Computed properties of Ta2Pt2GeSi (Pmc21)

This crystal was built from Ta2Ni2GeSi (Pmc21; itself a constructed crystal) by replacing Ni by Pt.

Method
We optimised the atoms and lattice with plane-wave r2SCAN in our DFT code, keeping the symmetry. For comparison we relaxed it with the hybrid HSE06 (our DFT code), PBEsol (our DFT code) and the machine-learned potential MACE-MPA-0.

Computing times, on virtual CPUs of a shared AMD EPYC server
Method | k-points | One run
r2SCAN (our DFT code) | 8×4×5 | 2 min on 1 CPU
r2SCAN (VASP) | 8×4×5 | not given
PBEsol (our DFT code) | 8×4×5 | 86 s on 1 CPU
r2SCAN+rVV10 (our DFT code) | 8×4×5 | 89 s on 1 CPU
HSE06 (our DFT code) | 8×4×5 | 1.7 min on 6 CPUs
MACE-MPA-0 | n/a | under 1 s on 1 CPU
One run is the wall time to compute the 12-atom cell from scratch, at fixed geometry with those k-points, plus any analysis of its bands, orbitals and charges, which differs between methods.

HSE06 tends to make a metal's bands too wide and its moments too large, so a GGA is often nearer to measurement. The density of states is a broadened average over interpolated bands, and can be 20% or more from the value at the Fermi level itself.

Structure
The crystal is orthorhombic (Pmc21). Its primitive cell in POSCAR format:
Ta2Pt2GeSi
1.0
3.8227 0 0
0 7.513 0
0 0 6.4865
Si Pt Ge Ta
2 4 2 4
Direct
0.5 0.1261 0.714
0.5 0.8739 0.214
0 0.3056 0.6395
0 0.6944 0.1395
0.5 0.1681 0.3326
0.5 0.8319 0.8326
0 0.3819 0.2566
0 0.6181 0.7566
0 0.0893 0.0116
0 0.9107 0.5116
0.5 0.4069 0.9599
0.5 0.5931 0.4599

Properties
Formation energy (eV/atom): r2SCAN gives −0.605, HSE06 gives −0.720, PBEsol gives −0.626, MACE-MPA-0 gives −0.587
Volume per atom (Å³): r2SCAN gives 15.52, HSE06 gives 15.44, PBEsol gives 15.32, MACE-MPA-0 gives 15.51
Bulk modulus (GPa): MACE-MPA-0 gives 246
Density of states within 0.4 eV of E_F (states/eV per atom): r2SCAN gives 0.48, HSE06 gives 0.39, PBEsol gives 0.53

It has no band gap in r2SCAN, and the states at the Fermi level are mainly Ta d and Pt d. It has none in HSE06 either. VdW-DF2 in the program VASP disagrees on the formation energy, giving −0.291 eV/atom.

Stability
At 0 K, MACE-MPA-0 finds no imaginary vibration in a supercell of 48 atoms.